Relaxed structures from a DFT study of SiMe3Cl adsorbed on bare Si0.5Ge0.5(100), with buckled dimers (p(2×2))

They can include metastable forms and reference structures, such as a clean host or a free molecule. Learned potentials proposed many of the starting structures, and made any amorphous part.

A slab (C3ClGe28H25Si29), relaxed in r2SCAN+rVV10 with the first 32 atoms held:
86
Lattice="11.0667 0 0 0 11.0667 0 0 0 31" pbc="T T F"
H 3.598 0.842 5.015
H 9.121 0.841 5.006
H 4.704 1.916 5.021
H 10.257 1.954 5.036
H 0.807 3.582 5.037
H 6.372 3.599 5.017
H 1.93 4.685 5.029
H 7.483 4.721 5.046
H 9.133 6.326 5.044
H 3.584 6.371 5
H 4.724 7.489 5.036
H 10.237 7.505 5.044
H 0.831 9.102 5.049
H 6.342 9.119 5.042
H 1.928 10.234 5.017
H 7.467 10.225 5.018
Ge 2.767 0 5.959
Ge 8.3 0 5.959
Si 0 2.767 5.959
Ge 5.533 2.767 5.959
Ge 2.767 5.533 5.959
Si 8.3 5.533 5.959
Si 0 8.3 5.959
Si 5.533 8.3 5.959
Si 1.383 1.383 7.343
Ge 6.917 1.383 7.343
Si 4.15 4.15 7.343
Ge 9.683 4.15 7.343
Si 1.383 6.917 7.343
Si 6.917 6.917 7.343
Ge 4.15 9.683 7.343
Ge 9.683 9.683 7.343
Si 2.712 2.827 8.676
Si 0.044 5.525 8.701
Ge 5.545 5.515 8.723
Ge 2.773 8.252 8.738
Si 8.243 8.326 8.69
Si 5.54 11.059 8.715
Ge 0.005 0.033 8.764
Ge 8.347 2.718 8.786
Ge 4.097 1.396 9.983
Ge 9.639 6.905 9.975
Si 1.412 9.671 10.041
Si 6.944 4.128 10.057
Si 1.353 4.151 10.142
Si 9.732 1.386 10.238
Ge 4.186 6.902 10.228
Ge 6.892 9.694 10.179
Si 8.27 5.535 11.347
Si 2.761 11.04 11.348
Ge 5.516 2.773 11.405
Ge 11.047 8.32 11.386
Si 0.03 2.78 11.577
Ge 2.732 5.499 11.63
Si 5.546 8.308 11.639
Ge 8.337 0.01 11.659
Si 1.486 1.339 12.816
Si 7.046 6.887 12.829
Si 4.061 9.736 12.843
Ge 9.597 4.209 12.884
Ge 6.991 1.566 13.045
Ge 4.113 3.999 13.007
Ge 1.448 7.089 13.015
Si 9.648 9.533 12.978
Si 4.868 0.709 13.611
Si 10.381 6.318 13.648
Si 0.649 10.38 13.606
Si 6.137 4.971 13.858
Ge 3.13 2.183 14.468
Ge 8.663 7.842 14.459
Ge 2.396 8.895 14.484
Ge 7.906 3.343 14.595
H 2.505 4.862 15.605
Cl 5.571 6.223 15.927
H 2.253 6.396 16.462
H 4.993 3.008 16.596
C 2.552 5.351 16.58
H 1.829 4.853 17.232
Si 4.242 5.245 17.32
C 4.944 3.549 17.543
H 5.949 3.599 17.966
H 4.309 2.967 18.217
H 4.11 7.334 18.624
C 4.416 6.307 18.83
H 5.443 6.318 19.198
H 3.775 5.919 19.626

A slab (C3ClGe28H25Si29), relaxed in r2SCAN+rVV10 with the first 32 atoms held:
86
Lattice="11.0667 0 0 0 11.0667 0 0 0 31" pbc="T T F"
H 3.598 0.842 5.015
H 9.121 0.841 5.006
H 4.704 1.916 5.021
H 10.257 1.954 5.036
H 0.807 3.582 5.037
H 6.372 3.599 5.017
H 1.93 4.685 5.029
H 7.483 4.721 5.046
H 9.133 6.326 5.044
H 3.584 6.371 5
H 4.724 7.489 5.036
H 10.237 7.505 5.044
H 0.831 9.102 5.049
H 6.342 9.119 5.042
H 1.928 10.234 5.017
H 7.467 10.225 5.018
Ge 2.767 0 5.959
Ge 8.3 0 5.959
Si 0 2.767 5.959
Ge 5.533 2.767 5.959
Ge 2.767 5.533 5.959
Si 8.3 5.533 5.959
Si 0 8.3 5.959
Si 5.533 8.3 5.959
Si 1.383 1.383 7.343
Ge 6.917 1.383 7.343
Si 4.15 4.15 7.343
Ge 9.683 4.15 7.343
Si 1.383 6.917 7.343
Si 6.917 6.917 7.343
Ge 4.15 9.683 7.343
Ge 9.683 9.683 7.343
Si 2.713 2.826 8.669
Si 0.044 5.523 8.701
Ge 5.545 5.519 8.721
Ge 2.77 8.254 8.745
Si 8.241 8.328 8.684
Si 5.539 11.064 8.717
Ge 0.005 0.029 8.763
Ge 8.348 2.717 8.792
Ge 4.106 1.419 9.982
Ge 9.649 6.925 9.965
Si 1.422 9.69 10.05
Si 1.353 4.137 10.135
Si 6.955 4.15 10.058
Si 9.732 1.372 10.244
Ge 4.181 6.892 10.231
Ge 6.887 9.684 10.175
Si 8.284 5.56 11.343
Si 2.775 11.064 11.348
Ge 5.562 2.775 11.405
Ge 11.063 8.318 11.386
Si 0.054 2.749 11.577
Ge 2.739 5.463 11.627
Si 5.534 8.306 11.638
Ge 8.345 11.042 11.66
Ge 9.613 4.19 12.843
Si 7.017 6.886 12.849
Si 4.03 9.732 12.819
Si 1.499 1.316 12.854
Ge 6.943 1.512 12.995
Ge 1.442 7.05 13.002
Si 9.643 9.495 12.99
Ge 4.062 3.943 13.055
Si 6.177 4.836 13.607
Si 0.654 10.337 13.596
Si 10.387 6.276 13.66
Si 4.916 0.57 13.854
Ge 7.887 3.329 14.474
Ge 8.661 7.798 14.48
Ge 2.392 8.85 14.459
Ge 3.117 2.158 14.575
H 8.569 0.689 15.597
Cl 5.522 10.362 15.895
H 8.853 10.229 16.455
C 8.53 0.2 16.572
H 6.053 2.502 16.623
H 9.239 0.716 17.226
Si 6.836 0.265 17.307
C 6.108 1.945 17.56
H 5.102 1.873 17.978
H 6.73 2.525 18.247
H 6.996 9.217 18.563
C 6.676 10.234 18.794
H 5.649 10.2 19.16
H 7.312 10.612 19.599

A slab (C3ClGe28H25Si29), relaxed in r2SCAN+rVV10 with the first 32 atoms held:
86
Lattice="11.0667 0 0 0 11.0667 0 0 0 31" pbc="T T F"
H 3.598 0.842 5.015
H 9.121 0.841 5.006
H 4.704 1.916 5.021
H 10.257 1.954 5.036
H 0.807 3.582 5.037
H 6.372 3.599 5.017
H 1.93 4.685 5.029
H 7.483 4.721 5.046
H 9.133 6.326 5.044
H 3.584 6.371 5
H 4.724 7.489 5.036
H 10.237 7.505 5.044
H 0.831 9.102 5.049
H 6.342 9.119 5.042
H 1.928 10.234 5.017
H 7.467 10.225 5.018
Ge 2.767 0 5.959
Ge 8.3 0 5.959
Si 0 2.767 5.959
Ge 5.533 2.767 5.959
Ge 2.767 5.533 5.959
Si 8.3 5.533 5.959
Si 0 8.3 5.959
Si 5.533 8.3 5.959
Si 1.383 1.383 7.343
Ge 6.917 1.383 7.343
Si 4.15 4.15 7.343
Ge 9.683 4.15 7.343
Si 1.383 6.917 7.343
Si 6.917 6.917 7.343
Ge 4.15 9.683 7.343
Ge 9.683 9.683 7.343
Si 2.708 2.824 8.668
Si 0.04 5.519 8.701
Ge 5.544 5.519 8.72
Ge 2.769 8.259 8.743
Si 8.246 8.325 8.682
Si 5.539 11.063 8.719
Ge 0.008 0.03 8.767
Ge 8.352 2.716 8.793
Ge 4.076 1.391 9.981
Ge 9.641 6.91 9.968
Si 1.346 4.132 10.134
Si 6.947 4.138 10.054
Si 1.407 9.672 10.059
Si 9.739 1.38 10.25
Ge 4.188 6.905 10.223
Ge 6.908 9.697 10.171
Ge 5.517 2.774 11.384
Si 8.267 5.548 11.35
Ge 11.026 8.318 11.386
Si 2.744 11.055 11.375
Si 0.049 2.755 11.602
Ge 2.718 5.492 11.596
Si 5.554 8.325 11.62
Ge 8.364 11.052 11.672
Si 7.043 6.935 12.85
Si 4.073 9.738 12.833
Si 1.506 1.328 12.888
Ge 9.609 4.215 12.861
Ge 6.968 1.538 13.003
Ge 4.064 4.008 13.014
Ge 1.454 7.078 12.979
Si 9.703 9.519 12.995
Si 4.855 0.704 13.638
Si 6.166 4.909 13.594
Si 10.401 6.311 13.651
Si 0.654 10.408 13.838
Ge 3.148 2.219 14.526
Ge 7.835 3.381 14.469
Ge 8.689 7.839 14.488
Ge 2.466 8.809 14.469
H 8.41 0.4 15.405
H 10.74 2.761 15.415
Cl 0.416 10.74 16.314
C 8.433 0.464 16.495
C 10.686 2.723 16.505
H 7.618 1.123 16.804
H 10.031 3.535 16.831
H 0.624 2.897 16.898
H 8.252 10.53 16.894
Si 10.064 1.088 17.102
C 10.251 0.894 18.938
H 0.196 1.137 19.265
H 10.017 10.944 19.258
H 9.561 1.573 19.447

A slab (C3ClGe28H25Si29), relaxed in r2SCAN+rVV10 with the first 32 atoms held:
86
Lattice="11.0667 0 0 0 11.0667 0 0 0 31" pbc="T T F"
H 3.598 0.842 5.015
H 9.121 0.841 5.006
H 4.704 1.916 5.021
H 10.257 1.954 5.036
H 0.807 3.582 5.037
H 6.372 3.599 5.017
H 1.93 4.685 5.029
H 7.483 4.721 5.046
H 9.133 6.326 5.044
H 3.584 6.371 5
H 4.724 7.489 5.036
H 10.237 7.505 5.044
H 0.831 9.102 5.049
H 6.342 9.119 5.042
H 1.928 10.234 5.017
H 7.467 10.225 5.018
Ge 2.767 0 5.959
Ge 8.3 0 5.959
Si 0 2.767 5.959
Ge 5.533 2.767 5.959
Ge 2.767 5.533 5.959
Si 8.3 5.533 5.959
Si 0 8.3 5.959
Si 5.533 8.3 5.959
Si 1.383 1.383 7.343
Ge 6.917 1.383 7.343
Si 4.15 4.15 7.343
Ge 9.683 4.15 7.343
Si 1.383 6.917 7.343
Si 6.917 6.917 7.343
Ge 4.15 9.683 7.343
Ge 9.683 9.683 7.343
Si 2.711 2.829 8.676
Si 0.041 5.524 8.7
Ge 5.543 5.519 8.723
Ge 2.769 8.255 8.738
Si 8.243 8.324 8.691
Si 5.541 11.063 8.716
Ge 0.007 0.029 8.763
Ge 8.35 2.714 8.785
Ge 4.095 1.399 9.982
Si 6.951 4.135 10.049
Ge 9.647 6.911 9.978
Si 1.41 9.671 10.047
Si 1.351 4.152 10.139
Si 9.732 1.379 10.239
Ge 4.182 6.906 10.226
Ge 6.888 9.689 10.179
Si 8.276 5.532 11.346
Si 2.762 11.047 11.347
Ge 5.535 2.778 11.403
Ge 11.036 8.324 11.39
Si 0.045 2.763 11.573
Ge 2.717 5.516 11.628
Si 5.526 8.319 11.643
Ge 8.342 11.057 11.657
Si 1.506 1.325 12.806
Si 7.016 6.886 12.833
Ge 9.614 4.193 12.865
Si 4.037 9.743 12.865
Ge 6.979 1.53 13.032
Ge 4.066 4.008 13.033
Ge 1.453 7.119 13.026
Si 9.67 9.519 12.96
Si 4.844 0.717 13.63
Si 6.184 4.855 13.644
Si 10.398 6.3 13.627
Si 0.577 10.476 13.806
Ge 8.67 7.802 14.428
Ge 3.112 2.205 14.494
Ge 7.896 3.332 14.53
Ge 2.388 8.902 14.55
H 7.926 10.348 15.692
Cl 10.991 0.695 15.836
H 7.684 0.859 16.471
C 8.001 10.893 16.635
H 10.418 8.566 16.695
H 7.308 10.424 17.341
Si 9.717 10.845 17.319
C 10.434 9.166 17.607
H 0.398 9.237 17.959
H 9.845 8.633 18.359
H 9.61 1.937 18.502
C 9.93 0.926 18.759
H 10.968 0.966 19.093
H 9.316 0.583 19.597

A slab (C3ClGe28H25Si29), relaxed in r2SCAN+rVV10 with the first 32 atoms held:
86
Lattice="11.0667 0 0 0 11.0667 0 0 0 31" pbc="T T F"
H 3.598 0.842 5.015
H 9.121 0.841 5.006
H 4.704 1.916 5.021
H 10.257 1.954 5.036
H 0.807 3.582 5.037
H 6.372 3.599 5.017
H 1.93 4.685 5.029
H 7.483 4.721 5.046
H 9.133 6.326 5.044
H 3.584 6.371 5
H 4.724 7.489 5.036
H 10.237 7.505 5.044
H 0.831 9.102 5.049
H 6.342 9.119 5.042
H 1.928 10.234 5.017
H 7.467 10.225 5.018
Ge 2.767 0 5.959
Ge 8.3 0 5.959
Si 0 2.767 5.959
Ge 5.533 2.767 5.959
Ge 2.767 5.533 5.959
Si 8.3 5.533 5.959
Si 0 8.3 5.959
Si 5.533 8.3 5.959
Si 1.383 1.383 7.343
Ge 6.917 1.383 7.343
Si 4.15 4.15 7.343
Ge 9.683 4.15 7.343
Si 1.383 6.917 7.343
Si 6.917 6.917 7.343
Ge 4.15 9.683 7.343
Ge 9.683 9.683 7.343
Si 2.718 2.815 8.665
Si 0.038 5.528 8.703
Ge 5.543 5.527 8.724
Ge 2.769 8.261 8.738
Si 8.236 8.328 8.689
Si 5.547 11.054 8.716
Ge 0.006 0.03 8.769
Ge 8.34 2.724 8.787
Ge 4.112 1.402 9.975
Ge 9.64 6.926 9.976
Si 1.356 4.132 10.119
Si 6.95 4.153 10.061
Si 1.428 9.687 10.057
Si 9.705 1.364 10.236
Ge 4.193 6.924 10.227
Ge 6.889 9.682 10.195
Ge 5.574 2.745 11.38
Si 8.283 5.548 11.362
Ge 11.062 8.323 11.388
Si 2.825 11.023 11.355
Si 0.023 2.761 11.542
Ge 2.727 5.499 11.581
Si 5.53 8.319 11.681
Ge 8.32 11.063 11.69
Si 1.421 1.257 12.756
Ge 9.599 4.158 12.862
Si 7.048 6.909 12.879
Si 4.061 9.757 12.919
Ge 6.863 1.491 13.029
Ge 4.17 4.077 12.954
Ge 1.424 7.035 12.986
Si 9.643 9.505 12.994
Si 0.661 10.286 13.626
Si 6.29 4.848 13.663
Si 10.387 6.242 13.65
Ge 3.269 2.086 14.07
Si 5.056 0.404 14.226
Ge 7.915 3.248 14.507
Ge 8.709 7.795 14.489
Ge 2.392 8.793 14.466
Cl 2.445 2.729 16.014
H 7.75 10.349 16.329
H 6.612 9.004 16.43
Si 5.413 0.119 16.561
C 6.836 10 16.816
H 6.824 2.141 16.934
H 5.106 2.547 17.069
H 3.662 9.496 17.112
H 3 0.067 17.194
C 5.855 1.786 17.289
C 3.88 10.524 17.404
H 7.047 9.903 17.886
H 5.915 1.683 18.377
H 4.048 10.541 18.486

A slab (C3ClGe28H25Si29), relaxed in r2SCAN+rVV10 with the first 32 atoms held:
86
Lattice="11.0667 0 0 0 11.0667 0 0 0 31" pbc="T T F"
H 3.598 0.842 5.015
H 9.121 0.841 5.006
H 4.704 1.916 5.021
H 10.257 1.954 5.036
H 0.807 3.582 5.037
H 6.372 3.599 5.017
H 1.93 4.685 5.029
H 7.483 4.721 5.046
H 9.133 6.326 5.044
H 3.584 6.371 5
H 4.724 7.489 5.036
H 10.237 7.505 5.044
H 0.831 9.102 5.049
H 6.342 9.119 5.042
H 1.928 10.234 5.017
H 7.467 10.225 5.018
Ge 2.767 0 5.959
Ge 8.3 0 5.959
Si 0 2.767 5.959
Ge 5.533 2.767 5.959
Ge 2.767 5.533 5.959
Si 8.3 5.533 5.959
Si 0 8.3 5.959
Si 5.533 8.3 5.959
Si 1.383 1.383 7.343
Ge 6.917 1.383 7.343
Si 4.15 4.15 7.343
Ge 9.683 4.15 7.343
Si 1.383 6.917 7.343
Si 6.917 6.917 7.343
Ge 4.15 9.683 7.343
Ge 9.683 9.683 7.343
Si 2.714 2.822 8.673
Si 0.043 5.524 8.703
Ge 5.537 5.527 8.722
Ge 2.773 8.255 8.745
Si 8.243 8.321 8.686
Si 5.54 11.054 8.712
Ge 0.01 0.029 8.768
Ge 8.346 2.725 8.785
Ge 4.096 1.387 9.976
Si 6.942 4.144 10.048
Ge 9.639 6.908 9.975
Si 1.363 4.152 10.137
Si 1.417 9.674 10.058
Si 9.732 1.388 10.233
Ge 4.181 6.907 10.243
Ge 6.886 9.678 10.172
Si 8.242 5.568 11.345
Ge 5.497 2.792 11.361
Ge 11.044 8.314 11.39
Si 2.763 11.053 11.372
Si 0.051 2.767 11.568
Ge 2.737 5.483 11.641
Ge 8.35 11.046 11.631
Si 5.547 8.311 11.661
Ge 9.64 4.248 12.821
Si 1.507 1.362 12.854
Ge 6.9 1.476 12.945
Si 7.037 6.894 12.875
Si 4.04 9.719 12.874
Ge 4.153 4 12.996
Ge 1.438 7.072 13.021
Si 9.664 9.533 12.978
Si 0.659 10.395 13.618
Si 4.785 0.703 13.663
Si 10.365 6.349 13.684
Si 6.024 5.1 14.044
Ge 7.78 3.394 14.2
Ge 3.124 2.266 14.522
Ge 8.649 7.878 14.49
Ge 2.374 8.87 14.505
H 9.377 0.55 15.629
H 10.649 1.785 15.579
Cl 5.554 5.671 16.005
C 9.796 1.414 16.153
Si 8.503 2.753 16.381
H 10.104 4.631 16.647
H 6.587 1.232 16.803
H 10.169 1.069 17.122
C 9.238 4.261 17.203
C 7.018 2.1 17.308
H 8.509 5.07 17.272
H 6.24 2.861 17.395
H 9.576 4.018 18.214
H 7.303 1.788 18.317
